Relaxed structures from a DFT study of interstitial Zr in ZrSi2 (Cmcm)

They can include metastable forms and reference structures, such as a clean host or a free molecule. Learned potentials proposed many of the starting structures, and made any amorphous part.

A periodic cell (Si64Zr33), relaxed in r2SCAN:
97
Lattice="-7.3756 0 7.3328 -7.3756 0 -7.3328 0 -14.8658 -7.3328" pbc="T T T"
Zr -7.365 -13.288 -13.725
Si -9.22 -14.08 -11.919
Si -5.499 -14.124 -11.912
Si -7.385 -11.126 -11.917
Zr -11.081 -13.285 -10.112
Zr -7.359 -13.285 -10.112
Si -9.22 -11.145 -10.101
Si -5.541 -11.126 -10.076
Si -7.372 -8.197 -10.086
Zr -3.813 -13.29 -9.926
Si -12.904 -14.163 -8.251
Si -5.536 -14.163 -8.251
Si -9.22 -14.062 -8.327
Si -11.071 -11.114 -8.28
Si -7.369 -11.114 -8.28
Zr -9.22 -8.996 -8.26
Si -1.845 -14.102 -8.198
Si -3.697 -11.118 -8.217
Zr -5.528 -8.976 -8.246
Si -7.375 -6.673 -8.245
Zr -11.186 -13.277 -6.568
Zr -7.254 -13.277 -6.569
Si -9.22 -11.152 -6.525
Zr -3.7 -13.288 -6.392
Si -12.925 -11.125 -6.417
Si -5.515 -11.125 -6.417
Si -1.844 -11.145 -6.394
Si -11.055 -8.215 -6.414
Si -7.385 -8.215 -6.414
Si -3.68 -8.178 -6.411
Zr -9.22 -5.865 -6.413
Zr -5.558 -5.88 -6.412
Si -7.4 -3.712 -6.418
Si -5.566 -14.124 -4.579
Zr -9.22 -13.136 -4.56
Si -11.165 -11.153 -4.577
Si -7.274 -11.153 -4.577
Si -3.679 -11.126 -4.584
Zr -9.22 -9.079 -4.577
Zr -12.909 -8.994 -4.582
Zr -5.53 -8.994 -4.582
Zr -1.844 -8.986 -4.58
Si -11.058 -6.689 -4.581
Si -7.381 -6.689 -4.581
Si -3.682 -6.651 -4.582
Si -9.22 -3.716 -4.592
Si -5.552 -3.702 -4.561
Zr -7.384 -1.573 -4.578
Si -3.692 -8.197 -2.753
Zr -9.22 -5.887 -2.772
Si -11.079 -3.71 -2.763
Si -7.361 -3.71 -2.763
Si -9.22 -0.757 -2.763
Si -5.523 -11.126 -2.743
Si -11.059 -8.213 -2.745
Si -7.38 -8.213 -2.745
Zr -1.844 -5.884 -2.724
Zr -12.906 -5.846 -2.748
Zr -5.534 -5.846 -2.748
Si -3.705 -3.703 -2.728
Si -5.532 -0.799 -2.746
Zr -7.251 -13.29 -2.593
Si -9.22 -11.154 -2.629
Si -9.22 -3.772 -1.148
Si -7.367 -11.118 -0.884
Zr -9.22 -8.995 -0.906
Zr -5.536 -8.976 -0.914
Si -11.058 -6.658 -0.914
Si -7.381 -6.658 -0.914
Si -3.689 -6.672 -0.912
Si -12.939 -3.703 -0.933
Si -5.502 -3.703 -0.933
Si -1.845 -3.709 -0.903
Zr -11.042 -1.577 -0.89
Zr -7.398 -1.577 -0.89
Zr -3.664 -1.562 -0.925
Si -7.383 -8.178 0.922
Zr -5.506 -5.88 0.92
Zr -9.22 -5.747 0.92
Si -11.318 -3.759 0.918
Si -7.122 -3.758 0.918
Si -3.664 -3.712 0.914
Si -9.22 -2.692 0.931
Si -12.917 -0.789 0.915
Si -5.523 -0.789 0.915
Si -1.844 -0.763 0.935
Si -9.22 -0.33 1.06
Zr -11.047 -1.553 2.746
Zr -7.393 -1.553 2.746
Si -7.381 -6.651 2.751
Si -5.513 -3.702 2.772
Zr -3.68 -1.573 2.755
Si -9.22 -3.761 3.001
Si -9.22 -0.484 4.477
Si -7.359 -3.703 4.604
Si -5.533 -0.799 4.587
Zr -7.401 -1.563 6.407

A periodic cell (Si64Zr33), relaxed in r2SCAN:
97
Lattice="-7.3756 0 7.3328 -7.3756 0 -7.3328 0 -14.8658 -7.3328" pbc="T T T"
Zr -7.396 -13.295 -13.742
Si -9.229 -14.119 -11.871
Si -5.534 -14.052 -11.917
Si -7.396 -11.16 -11.922
Zr -11.064 -13.296 -10.075
Zr -7.368 -13.283 -10.078
Zr -3.688 -13.272 -10.083
Si -9.224 -11.158 -10.091
Si -5.542 -11.167 -10.086
Si -7.404 -8.223 -10.104
Si -12.926 -14.087 -8.253
Si -9.201 -14.086 -8.253
Si -11.064 -11.157 -8.254
Si -7.382 -11.16 -8.251
Si -3.688 -11.153 -8.251
Zr -9.222 -9.029 -8.265
Zr -5.547 -9.024 -8.263
Si -7.417 -6.684 -8.256
Si -5.513 -14.059 -8.233
Si -1.863 -14.059 -8.233
Si -11.064 -8.329 -6.458
Si -3.688 -8.184 -6.45
Zr -5.523 -5.832 -6.476
Zr -11.064 -13.297 -6.431
Zr -7.356 -13.295 -6.41
Zr -3.688 -13.291 -6.393
Si -12.916 -11.171 -6.429
Si -9.211 -11.171 -6.429
Si -5.527 -11.157 -6.421
Si -1.849 -11.157 -6.421
Si -7.369 -8.221 -6.442
Zr -9.247 -5.855 -6.365
Si -7.429 -3.695 -6.372
Si -9.218 -14.052 -4.585
Si -11.064 -11.169 -4.602
Si -7.356 -11.16 -4.589
Si -3.688 -11.158 -4.578
Zr -12.94 -9.06 -4.609
Zr -9.188 -9.06 -4.609
Zr -5.517 -9.016 -4.603
Zr -1.859 -9.016 -4.603
Si -11.064 -6.964 -4.579
Si -7.305 -6.71 -4.626
Si -3.688 -6.657 -4.619
Si -5.495 -3.699 -4.606
Zr -7.352 -1.526 -4.552
Si -5.523 -14.12 -4.539
Si -8.987 -3.647 -4.451
Si -11.064 -4.636 -4.388
Si -9.21 -11.167 -2.754
Si -5.528 -11.158 -2.759
Si -11.064 -8.394 -2.751
Si -7.348 -8.223 -2.771
Si -3.688 -8.205 -2.769
Zr -13.041 -5.976 -2.834
Zr -9.086 -5.976 -2.834
Zr -5.496 -5.862 -2.76
Zr -1.881 -5.862 -2.76
Si -3.688 -3.698 -2.765
Zr -7.384 -13.283 -2.745
Si -7.266 -3.711 -2.73
Si -9.236 -0.839 -2.706
Si -5.509 -0.708 -2.749
Zr -11.064 -4.186 -1.774
Si -11.064 -6.748 -1.022
Si -7.37 -11.16 -0.918
Zr -9.205 -9.024 -0.93
Zr -5.53 -9.029 -0.932
Si -7.335 -6.684 -0.924
Si -3.688 -6.7 -0.902
Si -5.494 -3.711 -0.902
Si -1.883 -3.711 -0.902
Zr -7.28 -1.507 -0.886
Zr -3.688 -1.53 -0.922
Si -13.257 -3.59 -0.831
Si -8.871 -3.59 -0.832
Zr -11.064 -1.421 -0.806
Si -3.688 -3.659 0.758
Si -7.383 -8.221 0.891
Zr -9.229 -5.832 0.856
Si -12.944 -0.738 0.934
Si -9.184 -0.738 0.934
Zr -5.506 -5.855 0.968
Si -11.064 -3.659 0.955
Si -7.324 -3.695 0.961
Si -5.498 -0.736 0.952
Si -1.878 -0.736 0.952
Si -7.447 -6.71 2.707
Si -9.257 -3.699 2.727
Zr -3.688 -1.646 2.779
Zr -11.064 -1.529 2.751
Zr -7.4 -1.526 2.781
Si -5.765 -3.647 2.882
Si -7.487 -3.71 4.603
Si -5.516 -0.839 4.626
Si -9.243 -0.707 4.583
Zr -7.472 -1.507 6.446

A periodic cell (Si64Zr33), relaxed in r2SCAN:
97
Lattice="-7.3756 0 7.3328 -7.3756 0 -7.3328 0 -14.8658 -7.3328" pbc="T T T"
Zr -7.388 -13.263 -13.733
Si -9.217 -14.093 -11.912
Si -5.531 -14.073 -11.911
Si -7.376 -11.138 -11.909
Zr -7.375 -13.279 -10.083
Zr -3.687 -13.279 -10.083
Zr -11.039 -13.237 -10.083
Si -9.203 -11.136 -10.083
Si -5.531 -11.143 -10.083
Si -7.369 -8.191 -10.083
Si -9.217 -14.093 -8.254
Si -5.531 -14.073 -8.255
Si -1.846 -14.093 -8.254
Si -7.376 -11.138 -8.257
Si -3.687 -11.138 -8.257
Zr -9.216 -9.008 -8.25
Zr -5.532 -9.007 -8.252
Si -12.907 -13.943 -8.195
Si -11.058 -11.13 -8.239
Si -7.367 -6.662 -8.249
Zr -11.05 -13.263 -6.4
Zr -7.388 -13.264 -6.432
Zr -3.675 -13.264 -6.433
Si -12.907 -11.141 -6.408
Si -9.219 -11.135 -6.417
Si -5.531 -11.141 -6.425
Si -1.844 -11.135 -6.417
Si -11.06 -8.228 -6.409
Si -7.379 -8.228 -6.424
Si -3.684 -8.228 -6.425
Zr -9.219 -5.896 -6.417
Si -7.4 -3.738 -6.362
Zr -5.532 -5.943 -6.338
Si -9.221 -14.093 -4.579
Si -5.531 -13.944 -4.639
Si -11.063 -11.138 -4.576
Si -7.381 -11.13 -4.594
Si -3.682 -11.13 -4.594
Zr -12.907 -9.007 -4.581
Zr -9.223 -9.008 -4.583
Zr -5.532 -9.019 -4.592
Zr -1.841 -9.008 -4.583
Si -11.072 -6.662 -4.584
Si -7.377 -6.72 -4.576
Si -3.687 -6.72 -4.576
Si -9.16 -3.73 -4.615
Zr -7.363 -1.561 -4.578
Si -5.531 -3.731 -4.544
Zr -7.399 -13.237 -2.75
Si -9.235 -11.136 -2.75
Si -5.531 -11.134 -2.75
Si -7.367 -8.254 -2.75
Si -3.697 -8.254 -2.75
Si -11.07 -8.191 -2.75
Zr -9.158 -5.932 -2.75
Zr -5.532 -5.901 -2.75
Zr -1.905 -5.932 -2.75
Zr -12.907 -5.821 -2.75
Si -10.654 -3.79 -2.75
Si -7.33 -3.733 -2.75
Si -3.733 -3.733 -2.75
Zr -12.907 -2.877 -2.75
Si -9.22 -0.753 -2.75
Si -5.531 -0.745 -2.75
Si -5.531 -3.731 -0.957
Si -7.381 -11.13 -0.907
Zr -9.223 -9.008 -0.917
Zr -5.532 -9.019 -0.908
Si -11.072 -6.662 -0.916
Si -7.377 -6.72 -0.924
Si -3.687 -6.72 -0.924
Si -9.16 -3.73 -0.886
Si -1.903 -3.73 -0.886
Zr -11.018 -1.555 -0.864
Zr -7.363 -1.561 -0.922
Zr -3.699 -1.561 -0.922
Si -12.907 -3.833 -0.524
Zr -5.532 -5.944 0.837
Si -7.379 -8.228 0.924
Zr -9.22 -5.896 0.916
Si -7.4 -3.738 0.862
Si -3.663 -3.738 0.861
Si -9.219 -0.755 0.916
Si -1.843 -0.755 0.916
Si -12.907 -0.723 0.912
Si -5.531 -0.723 0.921
Si -11.038 -3.738 0.971
Si -5.531 -3.833 2.356
Si -7.367 -6.662 2.749
Si -9.278 -3.73 2.718
Zr -7.42 -1.555 2.696
Zr -3.642 -1.554 2.696
Zr -11.075 -1.561 2.755
Si -7.785 -3.791 4.583
Si -9.218 -0.753 4.583
Si -5.531 -0.418 4.583
Zr -7.42 -1.555 6.469

A periodic cell (Si64Zr33), relaxed in r2SCAN:
97
Lattice="-7.3756 0 7.3328 -7.3756 0 -7.3328 0 -14.8658 -7.3328" pbc="T T T"
Zr -7.378 -13.279 -13.756
Si -5.572 -14.066 -11.896
Si -9.248 -14.045 -11.939
Si -7.378 -11.148 -11.917
Zr -11.083 -13.259 -10.086
Zr -7.415 -13.281 -10.084
Zr -3.706 -13.288 -10.087
Si -5.541 -11.165 -10.094
Si -9.228 -11.143 -10.081
Si -7.347 -8.195 -10.089
Si -12.912 -14.124 -8.267
Si -5.572 -14.066 -8.274
Si -1.85 -14.039 -8.266
Si -3.692 -11.167 -8.257
Si -7.393 -11.146 -8.254
Zr -9.212 -9.004 -8.256
Zr -5.531 -9.049 -8.254
Si -7.333 -6.674 -8.277
Si -9.259 -14.064 -8.231
Si -11.069 -11.14 -8.244
Zr -9.191 -5.911 -6.501
Si -7.335 -3.72 -6.466
Zr -11.088 -13.282 -6.397
Zr -7.39 -13.277 -6.416
Zr -3.717 -13.277 -6.436
Si -5.543 -11.159 -6.415
Si -1.848 -11.16 -6.409
Si -12.914 -11.148 -6.422
Si -9.228 -11.146 -6.425
Si -3.679 -8.359 -6.363
Si -11.056 -8.204 -6.421
Si -7.35 -8.2 -6.428
Zr -5.486 -5.856 -6.44
Si -9.095 -3.874 -4.836
Si -5.556 -14.099 -4.569
Si -9.22 -14.04 -4.567
Si -7.379 -11.151 -4.585
Si -11.067 -11.149 -4.584
Si -3.694 -11.146 -4.588
Zr -12.908 -9.018 -4.601
Zr -9.196 -9.024 -4.61
Zr -5.542 -9.021 -4.576
Zr -1.822 -9.016 -4.568
Si -7.365 -6.662 -4.607
Si -3.689 -6.711 -4.583
Si -11.024 -6.643 -4.588
Si -5.555 -3.722 -4.558
Zr -7.446 -1.604 -4.564
Si -9.215 -11.164 -2.763
Si -11.049 -8.32 -2.814
Si -7.375 -8.201 -2.756
Zr -5.53 -5.875 -2.761
Zr -1.837 -5.867 -2.762
Si -7.403 -3.761 -2.76
Zr -10.386 -3.167 -2.821
Si -9.338 -0.677 -2.756
Zr -7.375 -13.278 -2.749
Si -5.546 -11.141 -2.746
Si -3.686 -8.233 -2.748
Zr -9.177 -6.008 -2.716
Zr -12.834 -5.834 -2.725
Si -3.694 -3.724 -2.743
Si -5.584 -0.76 -2.749
Si -1.833 -3.705 -0.954
Si -13.013 -3.576 -1.016
Si -7.361 -11.151 -0.916
Zr -9.196 -9.058 -0.913
Zr -5.528 -9.01 -0.916
Si -11.038 -7.009 -0.907
Si -7.344 -6.688 -0.896
Si -3.694 -6.686 -0.938
Si -11.016 -4.744 -0.921
Si -5.53 -3.719 -0.933
Zr -7.43 -1.566 -0.943
Zr -3.705 -1.561 -0.94
Si -8.906 -3.783 -0.737
Zr -11.104 -1.491 -0.691
Si -7.364 -8.202 0.932
Zr -5.504 -5.861 0.915
Si -3.698 -3.718 0.87
Si -5.607 -0.708 0.855
Si -1.821 -0.705 0.868
Zr -9.215 -5.888 0.954
Si -7.272 -3.709 1.027
Si -12.976 -0.716 0.975
Si -9.193 -0.714 0.967
Si -11.074 -3.652 1.184
Zr -3.745 -1.397 2.519
Si -7.331 -6.651 2.765
Si -9.197 -3.706 2.784
Si -5.39 -3.66 2.819
Zr -7.368 -1.553 2.766
Zr -11.078 -1.524 2.804
Si -7.372 -3.71 4.562
Si -5.437 -0.858 4.581
Si -9.214 -0.724 4.587
Zr -7.388 -1.53 6.404

A periodic cell (Si64Zr33), relaxed in r2SCAN:
97
Lattice="-7.3756 0 7.3328 -7.3756 0 -7.3328 0 -14.8658 -7.3328" pbc="T T T"
Zr -7.403 -13.277 -13.729
Si -9.231 -14.117 -11.878
Si -5.541 -14.056 -11.91
Si -7.396 -11.151 -11.914
Zr -11.067 -13.268 -10.079
Zr -7.375 -13.285 -10.074
Zr -3.686 -13.278 -10.085
Si -9.222 -11.152 -10.092
Si -5.542 -11.163 -10.087
Si -7.402 -8.213 -10.11
Si -7.384 -11.156 -8.253
Si -3.687 -11.153 -8.257
Zr -9.224 -9.028 -8.267
Zr -5.545 -9.024 -8.267
Si -9.223 -14.098 -8.242
Si -5.517 -14.079 -8.231
Si -1.852 -14.067 -8.241
Si -12.934 -13.99 -8.207
Si -11.068 -11.148 -8.249
Si -7.425 -6.698 -8.249
Zr -5.527 -5.85 -6.47
Zr -11.064 -13.292 -6.414
Zr -7.375 -13.295 -6.422
Zr -3.678 -13.281 -6.41
Si -12.917 -11.159 -6.422
Si -9.214 -11.166 -6.429
Si -5.533 -11.155 -6.427
Si -1.85 -11.146 -6.42
Si -11.058 -8.309 -6.447
Si -7.371 -8.236 -6.439
Si -3.689 -8.208 -6.444
Zr -9.239 -5.87 -6.386
Si -7.467 -3.702 -6.341
Si -9.209 -14.097 -4.59
Si -5.529 -14.016 -4.597
Si -11.066 -11.163 -4.595
Si -7.366 -11.152 -4.6
Si -3.686 -11.147 -4.585
Zr -9.194 -9.055 -4.609
Zr -12.931 -9.041 -4.606
Zr -5.524 -9.017 -4.607
Zr -1.856 -9.008 -4.597
Si -11.065 -6.892 -4.584
Si -7.313 -6.714 -4.629
Si -3.699 -6.671 -4.616
Si -5.512 -3.706 -4.61
Zr -7.369 -1.547 -4.555
Si -9.111 -3.699 -4.456
Si -11.404 -4.489 -4.393
Si -12.835 -2.949 -3.108
Zr -9.111 -6.011 -2.857
Zr -7.389 -13.258 -2.751
Si -9.223 -11.159 -2.753
Si -5.53 -11.142 -2.758
Si -11.065 -8.366 -2.766
Si -7.35 -8.229 -2.771
Si -3.696 -8.219 -2.768
Zr -13.022 -5.975 -2.774
Zr -5.51 -5.865 -2.769
Zr -1.893 -5.891 -2.766
Si -7.31 -3.723 -2.763
Si -3.692 -3.707 -2.763
Si -5.512 -0.719 -2.75
Si -9.224 -0.806 -2.702
Zr -10.954 -4.212 -1.691
Si -11.058 -6.775 -1.003
Si -7.373 -11.146 -0.915
Zr -9.21 -9.018 -0.931
Zr -5.531 -9.02 -0.921
Si -7.351 -6.685 -0.931
Si -3.691 -6.713 -0.915
Si -5.493 -3.718 -0.899
Si -1.878 -3.713 -0.886
Zr -7.279 -1.514 -0.894
Zr -3.686 -1.538 -0.913
Zr -11.152 -1.437 -0.864
Si -13.256 -3.675 -0.792
Si -8.75 -3.666 -0.745
Si -3.696 -3.673 0.775
Si -7.384 -8.199 0.902
Zr -5.48 -5.902 0.927
Zr -9.24 -5.848 0.871
Si -9.205 -0.788 0.912
Si -12.952 -0.727 0.937
Si -1.858 -0.739 0.938
Si -11.076 -3.654 0.972
Si -5.502 -0.76 0.965
Si -7.235 -3.719 1.053
Si -7.411 -6.655 2.711
Si -9.247 -3.71 2.717
Zr -7.376 -1.551 2.807
Zr -3.662 -1.568 2.795
Zr -11.072 -1.54 2.751
Si -7.607 -3.765 4.601
Si -9.238 -0.726 4.585
Si -5.558 -0.559 4.606
Zr -7.438 -1.523 6.433

A periodic cell (Si64Zr33), relaxed in r2SCAN:
97
Lattice="-7.3756 0 7.3328 -7.3756 0 -7.3328 0 -14.8658 -7.3328" pbc="T T T"
Zr -7.389 -13.225 -13.768
Si -5.475 -13.996 -12.009
Si -9.192 -14.117 -11.936
Si -7.389 -11.142 -11.639
Zr -11.039 -13.324 -10.121
Zr -7.349 -13.312 -10.101
Zr -3.657 -13.291 -10.098
Si -5.44 -11.067 -10.095
Si -9.285 -11.154 -10.016
Si -7.456 -8.117 -10.011
Si -9.138 -14.183 -8.327
Si -12.914 -14.068 -8.276
Si -5.519 -14.094 -8.265
Si -1.834 -14.118 -8.274
Si -7.309 -11.146 -8.322
Si -11.154 -11.233 -8.243
Si -3.725 -11.13 -8.226
Zr -9.245 -8.989 -8.238
Zr -5.555 -8.977 -8.218
Si -7.401 -6.603 -8.209
Si -9.206 -11.158 -6.699
Zr -10.916 -13.545 -6.537
Zr -7.386 -13.302 -6.432
Zr -3.688 -13.301 -6.431
Si -5.543 -11.156 -6.43
Si -1.995 -11.17 -6.386
Si -7.402 -8.184 -6.402
Si -3.7 -8.182 -6.397
Zr -9.239 -5.858 -6.399
Zr -5.533 -5.859 -6.406
Si -7.384 -3.728 -6.42
Si -11.12 -8.306 -6.33
Zr -11.988 -11.151 -5.503
Si -9.19 -14.359 -4.615
Si -5.519 -14.119 -4.609
Si -9.555 -11.974 -4.592
Si -7.225 -11.131 -4.619
Si -3.675 -11.145 -4.576
Zr -9.205 -9.075 -4.57
Zr -5.531 -9 -4.575
Zr -1.833 -8.998 -4.573
Si -11.066 -6.675 -4.565
Si -7.393 -6.672 -4.576
Si -3.69 -6.663 -4.569
Si -9.21 -3.707 -4.586
Si -5.535 -3.724 -4.587
Zr -7.355 -1.577 -4.607
Zr -13.055 -8.756 -4.468
Zr -7.395 -13.328 -2.827
Si -5.494 -11.171 -2.78
Zr -9.227 -5.852 -2.753
Si -11.062 -3.714 -2.761
Si -7.364 -3.729 -2.769
Si -3.7 -3.713 -2.751
Si -9.194 -0.832 -2.797
Si -5.509 -0.717 -2.8
Si -11.056 -8.233 -2.73
Si -7.385 -8.182 -2.732
Si -3.7 -8.207 -2.74
Zr -5.524 -5.869 -2.744
Zr -12.909 -5.844 -2.72
Zr -1.885 -5.835 -2.712
Si -9.273 -11.051 -2.511
Si -7.317 -11.25 -1.161
Zr -11.061 -1.591 -0.952
Zr -7.334 -1.6 -0.961
Zr -5.562 -9.009 -0.908
Si -11.062 -6.666 -0.912
Si -3.71 -6.718 -0.873
Si -7.381 -6.561 -0.947
Si -12.908 -3.721 -0.912
Si -9.215 -3.71 -0.931
Si -5.519 -3.721 -0.922
Si -1.854 -3.706 -0.903
Zr -3.694 -1.566 -0.929
Zr -9.198 -8.973 -0.846
Si -9.178 -0.911 0.844
Si -7.044 -10.323 0.92
Si -7.404 -7.94 0.943
Zr -9.243 -5.828 0.919
Zr -5.528 -5.848 0.929
Si -11.071 -3.717 0.903
Si -7.367 -3.72 0.903
Si -3.684 -3.71 0.914
Si -12.904 -0.76 0.892
Si -5.529 -0.772 0.896
Si -1.825 -0.763 0.902
Zr -11.066 -1.587 2.731
Zr -7.351 -1.606 2.742
Zr -3.686 -1.575 2.733
Si -7.416 -6.523 2.817
Si -9.227 -3.715 2.757
Si -5.523 -3.718 2.757
Si -7.379 -3.725 4.591
Si -9.214 -0.872 4.607
Si -5.531 -0.77 4.572
Zr -7.367 -1.583 6.413

A periodic cell (Si64Zr33), relaxed in r2SCAN:
97
Lattice="-7.3756 0 7.3328 -7.3756 0 -7.3328 0 -14.8658 -7.3328" pbc="T T T"
Zr -7.345 -13.347 -13.777
Si -7.227 -11.23 -12.133
Si -9.163 -14.127 -11.895
Si -5.485 -14.042 -11.916
Zr -3.588 -13.451 -10.084
Zr -11.062 -13.34 -10.084
Zr -7.341 -13.226 -10.084
Si -9.379 -11.214 -10.084
Si -7.186 -10.204 -10.084
Si -7.391 -7.878 -10.084
Si -12.906 -14.15 -8.273
Si -9.162 -14.127 -8.274
Si -5.486 -14.042 -8.252
Si -11.049 -11.153 -8.288
Zr -9.174 -9.017 -8.284
Si -1.826 -14.136 -8.222
Si -7.406 -6.531 -8.19
Zr -5.63 -8.88 -8.112
Si -7.228 -11.23 -8.035
Si -3.567 -11.305 -7.933
Zr -11.028 -13.363 -6.517
Si -12.879 -11.164 -6.513
Si -9.169 -11.179 -6.475
Si -11.056 -8.197 -6.451
Zr -7.345 -13.347 -6.392
Si -1.793 -11.179 -6.36
Si -3.681 -8.197 -6.385
Si -7.436 -8.138 -6.372
Zr -9.243 -5.833 -6.399
Zr -5.542 -5.842 -6.386
Si -7.38 -3.71 -6.408
Zr -3.652 -13.363 -6.319
Si -5.503 -11.164 -6.323
Si -10.943 -11.306 -4.903
Zr -13.005 -8.879 -4.723
Si -9.202 -14.136 -4.613
Si -5.531 -14.15 -4.562
Si -7.39 -11.168 -4.554
Zr -9.274 -9.041 -4.578
Zr -5.546 -9.009 -4.559
Zr -1.798 -9.017 -4.551
Si -3.682 -6.657 -4.575
Si -11.097 -6.649 -4.609
Si -7.408 -6.641 -4.558
Si -9.222 -3.704 -4.578
Si -5.533 -3.712 -4.574
Zr -7.355 -1.579 -4.579
Si -3.674 -11.153 -4.547
Zr -7.371 -13.335 -2.751
Si -9.192 -11.216 -2.751
Si -5.547 -11.178 -2.751
Zr -11.949 -10.664 -2.752
Si -7.422 -8.21 -2.751
Si -3.683 -8.196 -2.751
Si -11.155 -8.124 -2.751
Zr -9.255 -5.854 -2.751
Zr -5.536 -5.861 -2.751
Zr -12.92 -5.809 -2.751
Zr -1.865 -5.819 -2.751
Si -11.062 -3.707 -2.751
Si -7.38 -3.725 -2.751
Si -3.701 -3.705 -2.751
Si -9.188 -0.786 -2.751
Si -5.522 -0.744 -2.751
Si -7.391 -11.168 -0.948
Zr -9.274 -9.041 -0.925
Zr -5.546 -9.009 -0.943
Si -3.682 -6.656 -0.928
Si -11.097 -6.649 -0.893
Si -7.408 -6.641 -0.945
Si -12.908 -3.702 -0.902
Si -9.222 -3.704 -0.925
Si -5.533 -3.712 -0.929
Si -1.852 -3.699 -0.907
Zr -11.053 -1.578 -0.92
Zr -7.355 -1.579 -0.924
Zr -3.681 -1.581 -0.911
Si -7.436 -8.138 0.869
Zr -9.243 -5.833 0.896
Zr -5.542 -5.842 0.884
Si -11.072 -3.705 0.915
Si -7.38 -3.71 0.906
Si -3.697 -3.705 0.915
Si -12.895 -0.782 0.925
Si -9.198 -0.806 0.899
Si -5.519 -0.782 0.905
Si -1.823 -0.807 0.931
Si -7.405 -6.53 2.687
Si -9.227 -3.699 2.738
Si -5.532 -3.702 2.733
Zr -11.056 -1.581 2.741
Zr -7.367 -1.584 2.74
Zr -3.678 -1.578 2.75
Si -7.392 -3.695 4.582
Si -9.217 -0.787 4.581
Si -5.526 -0.825 4.582
Zr -7.367 -1.584 6.423

A periodic cell (Si64Zr33), relaxed in r2SCAN:
97
Lattice="-7.3756 0 7.3328 -7.3756 0 -7.3328 0 -14.8658 -7.3328" pbc="T T T"
Zr -7.362 -13.296 -13.773
Si -5.434 -13.999 -11.98
Si -7.363 -11.068 -12.015
Si -9.205 -14.11 -11.926
Si -9.148 -11.149 -10.151
Zr -11.042 -13.311 -10.075
Zr -7.361 -13.312 -10.126
Zr -3.676 -13.219 -10.077
Si -5.824 -11.133 -10.074
Si -7.474 -8.128 -10.027
Si -12.894 -14.344 -8.278
Si -9.121 -14.174 -8.31
Si -5.505 -14.106 -8.273
Si -1.837 -14.101 -8.263
Si -10.77 -11.171 -8.264
Zr -5.551 -8.992 -8.263
Si -7.446 -11.153 -8.186
Zr -9.234 -8.991 -8.21
Si -7.395 -6.618 -8.218
Si -3.729 -11.174 -8.096
Zr -10.955 -13.535 -6.567
Zr -7.332 -13.328 -6.429
Zr -3.683 -13.308 -6.407
Si -5.544 -11.148 -6.426
Si -1.874 -11.135 -6.379
Si -11.161 -8.3 -6.357
Si -7.389 -8.193 -6.411
Si -3.713 -8.161 -6.419
Zr -9.23 -5.851 -6.414
Zr -5.548 -5.85 -6.396
Si -7.387 -3.724 -6.412
Si -9.229 -11.235 -6.322
Zr -11.982 -11.148 -5.504
Si -9.203 -14.088 -4.597
Si -5.505 -14.141 -4.585
Si -7.344 -11.167 -4.625
Si -3.674 -11.155 -4.578
Zr -9.232 -9.006 -4.564
Zr -5.535 -8.994 -4.597
Zr -1.887 -8.974 -4.574
Si -7.394 -6.671 -4.572
Si -11.08 -6.602 -4.624
Si -3.703 -6.647 -4.567
Si -9.207 -3.712 -4.592
Si -5.526 -3.721 -4.577
Zr -7.365 -1.585 -4.59
Zr -13.015 -8.766 -4.437
Si -11.063 -10.338 -3.059
Si -5.489 -11.128 -2.906
Si -8.96 -11.239 -2.819
Si -11.063 -3.718 -2.759
Si -7.36 -3.723 -2.758
Si -9.2 -0.819 -2.786
Si -5.503 -0.719 -2.801
Zr -7.308 -13.331 -2.738
Si -7.381 -8.201 -2.741
Si -3.713 -8.196 -2.731
Si -11.075 -7.957 -2.726
Zr -5.538 -5.876 -2.737
Zr -12.937 -5.823 -2.741
Zr -9.214 -5.839 -2.748
Zr -1.882 -5.848 -2.729
Si -3.698 -3.715 -2.748
Si -7.636 -11.063 -0.854
Zr -5.543 -9.083 -0.928
Zr -9.286 -8.971 -0.933
Si -7.386 -6.679 -0.908
Si -3.716 -6.717 -0.87
Si -11.079 -6.547 -0.877
Si -12.906 -3.718 -0.912
Si -9.197 -3.717 -0.922
Si -5.52 -3.721 -0.923
Si -1.858 -3.713 -0.913
Zr -11.033 -1.613 -0.929
Zr -7.337 -1.588 -0.942
Zr -3.68 -1.56 -0.934
Si -5.532 -11.962 -0.611
Si -7.391 -8.214 0.926
Zr -5.555 -5.856 0.914
Zr -9.229 -5.846 0.924
Si -11.063 -3.723 0.923
Si -7.375 -3.717 0.909
Si -3.692 -3.715 0.906
Si -9.167 -0.823 0.901
Si -5.516 -0.789 0.896
Si -1.824 -0.766 0.9
Si -12.89 -0.833 0.953
Si -5.532 -3.713 2.739
Zr -11.039 -1.58 2.748
Zr -7.365 -1.59 2.738
Zr -3.67 -1.586 2.725
Si -7.428 -6.613 2.76
Si -9.219 -3.719 2.753
Si -5.515 -0.889 4.54
Si -7.397 -3.719 4.583
Si -9.208 -0.757 4.569
Zr -7.38 -1.597 6.41
